Crystal record: FrLiHgTe2 (I-4m2)

FrLiHgTe2 was derived from FrLiHgSe2 (I-4m2; itself a constructed crystal) by replacing Se by Te.

How was it computed?
HSE06: hybrid DFT (VASP), gave the structure
r2SCAN: meta-GGA DFT (VASP), relaxed for itself
PET-MAD-S 1.6: machine-learned potential, relaxed for itself

Computing times, on virtual CPUs of a shared AMD EPYC server
Method | k-points | One run
HSE06 (VASP) | 3×3×3 | 8.1 min on 1 CPU
r2SCAN (VASP) | 6×6×6 | 3 min on 1 CPU
SCAN (VASP) | 6×6×6 | 4.1 min on 1 CPU
r2SCAN0 (VASP) | 3×3×3 | 2.9 min on 2 CPUs
PET-MAD-S 1.6 | n/a | under 1 s on 1 CPU
One run is the wall time to compute the 5-atom cell from scratch, at fixed geometry with those k-points, plus any analysis of its bands, orbitals and charges, which differs between methods. Semilocal runs correct the energies, forces and stresses of HSE06 (VASP) for a coarse k-mesh, and a single run's time leaves them out.

Spin-orbit coupling is left out of the properties listed below, though the crystal holds Hg and Te. Optical values are for the mean permittivity over polarisations, from direct transitions, broadened by 0.1 eV or more, and lack excitons, local fields and phonons. They have a k-mesh of their own (12×12×12), which can leave them a few per cent off. For HSE06 they come from its own bands, often on a coarser mesh. The onset of absorption is not the band gap. In tests on known crystals, it was typically 23% too low in PBEsol and 8% too low in r2SCAN, but 9% too high with the hybrid HSE06. The HSE06 k-mesh is coarse, which can put its gap about 0.1 eV off.

Where are the atoms?
The crystal is tetragonal (I-4m2). Its primitive cell in fractional coordinates:
a, b, c = 4.68, 4.68, 8.675 Å; α, β, γ = 74.35°, 74.35°, 90°
Li 0.75 0.25 0.5
Te 0.3542 0.3542 0.2916
Te 0.6458 0.6458 0.7084
Hg 0.25 0.75 0.5
Fr 0 0 0

What is known of its stability?
At 0 K, PBEsol in the program VASP finds no imaginary vibration at the zone centre.

What does the calculation predict?
Band gap (eV): HSE06 gives 1.40, r2SCAN gives 1.01
Formation energy (eV/atom): HSE06 gives −0.877, r2SCAN gives −0.909, PET-MAD-S 1.6 gives −0.890
Volume per atom (Å³): HSE06 gives 35.12, r2SCAN gives 35.16, PET-MAD-S 1.6 gives 35.25
Onset of strong absorption (10 per μm), in eV: HSE06 gives 2.48, r2SCAN gives 1.97

In HSE06 the gap is direct; the valence edge is mainly Te p; the conduction edge is mainly Hg s, Te s and Te p. r2SCAN0 typically makes a semiconductor's gap 0.7 eV too wide. The hybrid r2SCAN0 in the program VASP disagrees on the band gap, giving 2.18 eV. All-electron WC in the program FLEUR disagrees on the band gap, giving 0.58 eV.